Relaxed surfaces of Sb3Al6Te6Li2Fr (P-4m2)

Miller indices refer to the conventional cell with roughly a = 4.3 Å, c = 30.2 Å. A slab's termination, or an adsorbate's site, needn't be the most stable one. Unless it was free, the lattice is the bulk crystal's, which may come from another functional.

A (001) slab (12 Al, 2 Fr, 4 Li, 6 Sb and 12 Te atoms), relaxed in r2SCAN+rVV10:
36
Lattice="6.0932 0 0 0 6.0932 0 0 0 46.9506" pbc="T T F"
Fr 3.047 0 8.762
Te 0 0 10.856
Te 3.047 3.047 10.856
Al 1.5 1.547 12.412
Al 4.593 4.546 12.412
Sb 3.047 0 13.931
Sb 0 3.047 13.985
Al 4.558 1.512 15.504
Al 1.535 4.582 15.504
Te 0 0 17.055
Te 3.047 3.047 17.055
Li 1.521 1.526 18.717
Li 4.573 4.567 18.717
Te 3.047 0 20.377
Te 0 3.047 20.382
Al 4.569 1.522 21.929
Al 1.524 4.571 21.929
Sb 0 0 23.475
Sb 3.047 3.047 23.475
Al 1.522 1.524 25.022
Al 4.571 4.569 25.022
Te 3.047 0 26.569
Te 0 3.047 26.573
Li 4.567 1.521 28.233
Li 1.526 4.573 28.233
Te 0 0 29.896
Te 3.047 3.047 29.896
Al 1.512 1.535 31.446
Al 4.582 4.558 31.446
Sb 3.047 0 32.965
Sb 0 3.047 33.02
Al 4.546 1.5 34.539
Al 1.547 4.593 34.539
Te 0 0 36.094
Te 3.047 3.047 36.094
Fr 0 3.047 38.189

A (001) slab (24 Al, 4 Fr, 8 Li, 12 Sb and 24 Te atoms), relaxed in r2SCAN+rVV10 with the first 38 atoms held:
72
Lattice="6.0932 0 0 0 6.0932 0 0 0 77.2012" pbc="T T F"
Sb 0 0 23.475
Sb 3.047 3.047 23.475
Al 1.523 1.523 25.021
Al 4.57 4.57 25.021
Te 3.047 0 26.569
Te 0 3.047 26.569
Li 4.57 1.523 28.235
Li 1.523 4.57 28.235
Te 0 0 29.905
Te 3.047 3.047 29.905
Al 1.523 1.523 31.455
Al 4.57 4.57 31.455
Sb 3.047 0 33.002
Sb 0 3.047 33.002
Al 4.57 1.523 34.547
Al 1.523 4.57 34.547
Te 0 0 36.105
Te 3.047 3.047 36.105
Fr 3.047 0 38.601
Fr 0 3.047 38.601
Te 0 0 41.096
Te 3.047 3.047 41.096
Al 1.523 1.523 42.654
Al 4.57 4.57 42.654
Sb 3.047 0 44.199
Sb 0 3.047 44.199
Al 4.57 1.523 45.746
Al 1.523 4.57 45.746
Te 0 0 47.297
Te 3.047 3.047 47.297
Li 1.523 1.523 48.966
Li 4.57 4.57 48.966
Te 3.047 0 50.632
Te 0 3.047 50.632
Al 4.57 1.523 52.18
Al 1.523 4.57 52.18
Sb 0 0 53.726
Sb 3.047 3.047 53.726
Fr 3.047 0 8.762
Te 0 0 10.856
Te 3.047 3.047 10.856
Al 1.5 1.547 12.412
Al 4.593 4.546 12.412
Sb 3.047 0 13.931
Sb 0 3.047 13.985
Al 4.558 1.512 15.504
Al 1.535 4.582 15.504
Te 0 0 17.055
Te 3.047 3.047 17.055
Li 1.521 1.526 18.717
Li 4.573 4.567 18.717
Te 3.047 0 20.377
Te 0 3.047 20.382
Al 4.569 1.522 21.929
Al 1.524 4.571 21.929
Al 1.522 1.524 55.272
Al 4.571 4.569 55.272
Te 3.047 0 56.819
Te 0 3.047 56.824
Li 4.567 1.521 58.484
Li 1.526 4.573 58.484
Te 0 0 60.146
Te 3.047 3.047 60.146
Al 1.512 1.535 61.697
Al 4.582 4.558 61.697
Sb 3.047 0 63.216
Sb 0 3.047 63.27
Al 4.546 1.5 64.789
Al 1.547 4.593 64.789
Te 0 0 66.345
Te 3.047 3.047 66.345
Fr 0 3.047 68.439
